SrAlInGe2O8 (P3)

This crystal was modelled from SrAl2Ge2O8 (P-3; itself a constructed crystal) by replacing 50% of the Al by In in an ordered pattern.

We optimised the atoms and lattice with plane-wave r2SCAN in VASP, keeping the symmetry. We then ran the hybrid HSE06 (VASP) on the result. For comparison we relaxed it with PBEsol (GPAW) and the machine-learned potential MACE-MPA-0.

Computing times, on virtual CPUs of a shared Intel Xeon server
Method | k-points | One run
r2SCAN (VASP) | 5×5×3 | not given
PBEsol (GPAW) | 5×5×3 | 3.8 min on 2 CPUs
r2SCAN+D3(BJ) (GPAW) | 5×5×3 | 6.7 min on 8 CPUs
HLE17 (VASP) | 5×5×3 | not given
RS-DDH (VASP) | 3×3×2 | not given
HSE06 (VASP) | 3×3×2 | not given
MACE-MPA-0 | n/a | under 1 s on 1 CPU
One run is the wall time to compute the 13-atom cell from scratch, at fixed geometry with those k-points, plus any analysis of its bands, orbitals and charges, which differs between methods. One run of RS-DDH (VASP) leaves out the run for its permittivity.

A machine-learned potential finds that this structure, once disturbed, distorts and gains at least 8 meV per atom.

The crystal is trigonal, P3 (No. 143), with a = 5.470 Å, c = 7.859 Å. Its sites are O 1b (1/3, 2/3, 0.518), 1c (2/3, 1/3, 0.499), 3d (0.3671, 0.0392, 0.191), 3d (0.5884, 0.0027, 0.810); In 1b (1/3, 2/3, 0.269); Al 1c (2/3, 1/3, 0.719); Ge 1b (1/3, 2/3, 0.732), 1c (2/3, 1/3, 0.279); Sr 1a (0, 0, 0.982). Sr has 6 O at 2.52 to 2.63 Å; Al has 4 O at 1.73 to 1.79 Å; In has 4 O at 1.96 to 2.05 Å.

Method | Band gap (eV) | Formation energy (eV/atom) | Volume per atom (Å³) | Harmonic-mean electron mass (m_e)
r2SCAN | 3.26 | −2.339 | 15.66 | 0.438
HSE06 | 4.46 | n/a | n/a | n/a
PBEsol | 2.57 | −2.119 | 15.75 | 0.420
MACE-MPA-0 | n/a | −2.281 | 16.30 | n/a

In r2SCAN the gap is indirect; the valence edge is mainly O p; the conduction edge is mainly O s, In s and O p. The hybrid RS-DDH in the program VASP disagrees on the band gap, giving 5.91 eV.

At 0 K, r2SCAN finds a vibration that is very soft or unstable.